Relaxed structures: Fm-3m Th(100) on Fm-3m HfN(100)

4 cells of Th(100) on 5 of HfN(100), with [01-1] along [01-3]; the film is strained by +0.5% and +0.5% in the plane and −0.4% along its normal. The learned potential PET-MAD placed the film on the substrate, for up to three pairs of terminations. DFT then relaxed up to 6 Å on each side of the interface, with the rest of the substrate held and the rest of the film rigid, and the same atoms of each slab alone.

The interface (Hf30N30Th20), relaxed in r2SCAN+rVV10:
80
Lattice="3.192 6.3839 0 -6.3839 3.192 0 0 0 38.4" pbc="T T F"
N -6.377 3.192 7.31
N -3.185 3.192 7.31
N 0.007 3.192 7.31
N -3.185 6.384 7.31
N 0.007 6.384 7.31
Hf -1.591 1.596 7.511
Hf -4.783 4.788 7.511
Hf -1.591 4.788 7.511
Hf 1.601 4.788 7.511
Hf -1.591 7.98 7.511
N -1.592 1.595 9.649
N -4.784 4.787 9.649
N -1.592 4.787 9.649
N 1.6 4.787 9.649
N -1.592 7.979 9.649
Hf -6.382 3.191 9.671
Hf -3.19 3.191 9.671
Hf 0.002 3.191 9.671
Hf -3.19 6.383 9.671
Hf 0.002 6.383 9.671
N 0 0 11.922
Hf -1.596 1.596 11.922
N -3.192 3.192 11.922
N 0 3.192 11.922
Hf -4.788 4.788 11.922
Hf -1.596 4.788 11.922
Hf 1.596 4.788 11.922
N -3.192 6.384 11.922
N 0 6.384 11.922
Hf -1.596 7.98 11.922
N 1.596 4.788 14.143
Hf 0.001 0.003 14.195
N -1.597 1.596 14.174
Hf -3.192 3.192 14.199
Hf -0.001 3.188 14.195
N -4.787 4.788 14.174
N -1.596 4.787 14.174
Hf -3.188 6.383 14.195
Hf -0.003 6.385 14.195
N -1.596 7.981 14.174
Hf 1.596 4.788 16.427
N 0.001 0.003 16.482
Hf -1.603 1.597 16.467
N -3.192 3.192 16.517
N 0 3.189 16.482
Hf -4.781 4.786 16.466
Hf -1.598 4.781 16.466
N -3.189 6.383 16.482
N -0.003 6.384 16.482
Hf -1.594 7.987 16.466
N 1.597 4.787 18.589
Hf -0.008 0.012 18.741
N -1.613 1.568 18.684
Hf 0.01 3.179 18.74
N -4.77 4.816 18.683
N -1.569 4.771 18.684
Hf -3.178 6.394 18.74
Hf -0.013 6.375 18.741
N -1.623 7.997 18.684
Hf -3.192 3.192 18.824
Th -1.708 1.202 21.426
Th -1.205 4.672 21.429
Th -4.673 5.185 21.429
Th -1.983 8.1 21.431
Th 1.607 4.786 24.029
Th -0.003 1.607 24.13
Th -3.192 3.198 24.098
Th -1.579 6.388 24.128
Th -0.792 3.987 26.522
Th -3.984 5.583 26.522
Th 0.804 7.179 26.522
Th -2.388 8.775 26.522
Th 0.003 1.6 28.842
Th -3.188 3.196 28.842
Th 1.599 4.792 28.842
Th -1.593 6.388 28.842
Th -0.801 3.994 31.139
Th -3.992 5.59 31.139
Th 0.795 7.186 31.139
Th -2.397 8.782 31.139

The strained slab of Fm-3m Th(100) alone (Th20), relaxed in r2SCAN+rVV10:
20
Lattice="3.192 6.3839 0 -6.3839 3.192 0 0 0 22.4" pbc="T T F"
Th -0.802 3.982 6.488
Th -3.995 5.577 6.488
Th 0.796 7.173 6.489
Th -2.397 8.767 6.488
Th -0.017 1.593 8.82
Th -3.209 3.189 8.823
Th 1.61 4.769 8.821
Th -1.582 6.365 8.822
Th -0.798 3.975 11.212
Th -3.99 5.571 11.212
Th 0.798 7.167 11.212
Th -2.394 8.763 11.212
Th -0.003 1.588 13.533
Th -3.195 3.184 13.533
Th 1.593 4.78 13.533
Th -1.599 6.376 13.533
Th -0.807 3.982 15.829
Th -3.999 5.578 15.829
Th 0.789 7.174 15.829
Th -2.403 8.77 15.829
